Relaxed crystal structures

Th5Sn4 (P63/mcm), relaxed in r2SCAN:
{"group": "P6_3/mcm", "cell": {"a": 9.719, "c": 6.585}, "sites": [["Th", "4d", "1/3", "2/3", 0], ["Th", "6g", 0.2779, 0, 0.25], ["Sn", "2b", 0, 0, 0], ["Sn", "6g", 0.6179, 0, 0.25]]}

Pd5PtSn3 (P63/mcm), relaxed in r2SCAN:
{"group": "P6_3/mcm", "cell": {"a": 7.85, "c": 5.653}, "sites": [["Pd", "4d", "1/3", "2/3", 0], ["Pd", "6g", 0.3269, 0, 0.25], ["Pt", "2b", 0, 0, 0], ["Sn", "6g", 0.6605, 0, 0.25]]}

AcTh2Pt3Sn3 (P63/mcm), relaxed in r2SCAN:
{"group": "P6_3/mcm", "cell": {"a": 8.019, "c": 8.194}, "sites": [["Th", "4d", "1/3", "2/3", 0], ["Pt", "6g", 0.3395, 0, 0.25], ["Ac", "2b", 0, 0, 0], ["Sn", "6g", 0.6664, 0, 0.25]]}

Zr3Ti2Sn3C (P63/mcm), relaxed in r2SCAN:
{"group": "P6_3/mcm", "cell": {"a": 8.311, "c": 5.645}, "sites": [["Ti", "4d", "1/3", "2/3", 0], ["Zr", "6g", 0.2228, 0, 0.25], ["C", "2b", 0, 0, 0], ["Sn", "6g", 0.5899, 0, 0.25]]}

Ti5Sn3C (P63/mcm), relaxed in r2SCAN:
{"group": "P6_3/mcm", "cell": {"a": 8.039, "c": 5.455}, "sites": [["Ti", "4d", "1/3", "2/3", 0], ["Ti", "6g", 0.2112, 0, 0.25], ["C", "2b", 0, 0, 0], ["Sn", "6g", 0.5963, 0, 0.25]]}

Zr3V2Sn3C (P63/mcm), relaxed in r2SCAN:
{"group": "P6_3/mcm", "cell": {"a": 8.206, "c": 5.503}, "sites": [["V", "4d", "1/3", "2/3", 0], ["Zr", "6g", 0.2261, 0, 0.25], ["C", "2b", 0, 0, 0], ["Sn", "6g", 0.5879, 0, 0.25]]}

Zr3Ti2PtSn3 (P63/mcm), relaxed in r2SCAN:
{"group": "P6_3/mcm", "cell": {"a": 8.624, "c": 5.746}, "sites": [["Ti", "4d", "1/3", "2/3", 0], ["Zr", "6g", 0.2675, 0, 0.25], ["Pt", "2b", 0, 0, 0], ["Sn", "6g", 0.6066, 0, 0.25]]}

Zr3Ti2Sn3C (P63/mcm), relaxed in PBEsol:
{"group": "P6_3/mcm", "cell": {"a": 8.243, "c": 5.582}, "sites": [["Ti", "4d", "1/3", "2/3", 0], ["Zr", "6g", 0.2232, 0, 0.25], ["C", "2b", 0, 0, 0], ["Sn", "6g", 0.5902, 0, 0.25]]}
